Relaxed surfaces of BaZnGeSe4 (Ama2)

Miller indices refer to the conventional cell with roughly a = 11.5 Å, b = 11.4 Å, c = 6.4 Å. A slab's termination, or an adsorbate's site, needn't be the most stable one. Unless it was free, the lattice is the bulk crystal's, which may come from another functional.

A (110) slab (6 Ba, 6 Ge, 24 Se and 6 Zn atoms), relaxed in r2SCAN+rVV10:
42
Lattice="6.2661 0 0 0 15.9686 0 0 0 26.4672" pbc="T T F"
Se 5.005 1.271 7.862
Se 1.311 6.73 7.924
Se 1.731 14.648 7.874
Se 4.675 9.353 7.956
Ge 0.185 15.885 9.136
Zn 3.324 0.058 9.182
Zn 3.039 7.946 9.161
Ba 0.017 3.989 9.345
Ge 6.171 8.079 9.253
Ba 3.142 11.981 9.328
Se 1.603 1.281 10.497
Se 4.712 6.695 10.532
Se 4.936 14.618 10.475
Se 1.454 9.335 10.551
Se 4.737 2.642 11.914
Se 1.679 5.256 11.897
Se 4.591 10.691 11.981
Se 1.71 13.324 11.965
Ge 3.179 3.91 13.143
Ba 0.072 0 13.234
Ba 3.07 7.984 13.234
Zn 0.052 11.944 13.17
Zn 0.052 4.024 13.297
Ge 3.179 12.059 13.324
Se 1.71 2.645 14.502
Se 4.591 5.278 14.486
Se 1.679 10.713 14.57
Se 4.737 13.327 14.553
Se 1.454 6.634 15.916
Se 4.712 9.273 15.935
Se 4.936 1.351 15.992
Se 1.603 14.688 15.97
Ba 3.142 3.988 17.139
Ba 0.017 11.98 17.122
Ge 6.171 7.889 17.214
Ge 0.185 0.084 17.331
Zn 3.039 8.023 17.306
Zn 3.324 15.911 17.285
Se 4.675 6.616 18.512
Se 1.311 9.239 18.543
Se 1.731 1.321 18.593
Se 5.005 14.697 18.605

A (320) slab (8 Ba, 8 Ge, 32 Se and 8 Zn atoms), relaxed in r2SCAN+rVV10 with the first 25 atoms held:
56
Lattice="6.2661 0 0 3.133 20.3358 0 0 0 29.7827" pbc="T T F"
Zn 6.319 2.346 12.512
Se 1.695 9.143 12.478
Se 4.828 15.879 12.543
Ge 3.176 2.483 12.604
Se 7.855 13.324 13.056
Ba 6.273 18.809 13.324
Se 4.722 3.958 13.592
Ge 6.309 14.799 14.043
Se 1.695 1.403 14.105
Zn 3.186 14.936 14.136
Se 4.828 8.139 14.17
Se 1.471 5.576 14.677
Ba 3.14 10.98 14.891
Se 7.737 16.384 15.106
Zn 3.186 7.024 15.647
Se 4.828 13.821 15.613
Se 4.828 0.221 15.677
Ge 6.309 7.161 15.739
Se 4.722 18.002 16.19
Ba 6.273 3.151 16.459
Se 1.589 8.636 16.727
Se 4.828 6.081 17.24
Ge 3.176 19.477 17.178
Se 7.961 12.817 17.304
Zn 6.319 19.614 17.27
Se 7.637 19.025 7.862
Se 4.29 16.429 8.21
Ba 2.774 1.146 8.955
Se 1.827 11.115 9.344
Zn 5.999 17.76 9.314
Ge 2.862 17.919 9.346
Se 4.78 8.57 9.89
Ba 3.166 14.02 10.334
Se 4.393 19.331 10.527
Se 7.67 16.818 10.844
Se 1.687 3.484 10.948
Ge 3.246 10.047 10.904
Zn 6.392 10.206 10.869
Se 4.604 0.913 11.456
Ba 6.285 6.4 11.92
Se 4.698 11.64 11.941
Se 4.65 10.261 17.804
Ba 6.274 15.663 17.999
Se 1.463 0.694 18.209
Se 1.677 5.055 18.651
Se 7.957 18.416 18.671
Zn 6.357 11.706 18.886
Ge 3.225 11.86 18.874
Se 4.675 2.456 19.202
Ba 3.106 7.798 19.557
Se 4.764 13.338 19.852
Ge 3.157 3.952 20.204
Zn 6.284 3.977 20.321
Se 1.785 10.81 20.401
Se 4.598 5.539 21.242
Se 1.691 2.984 21.713
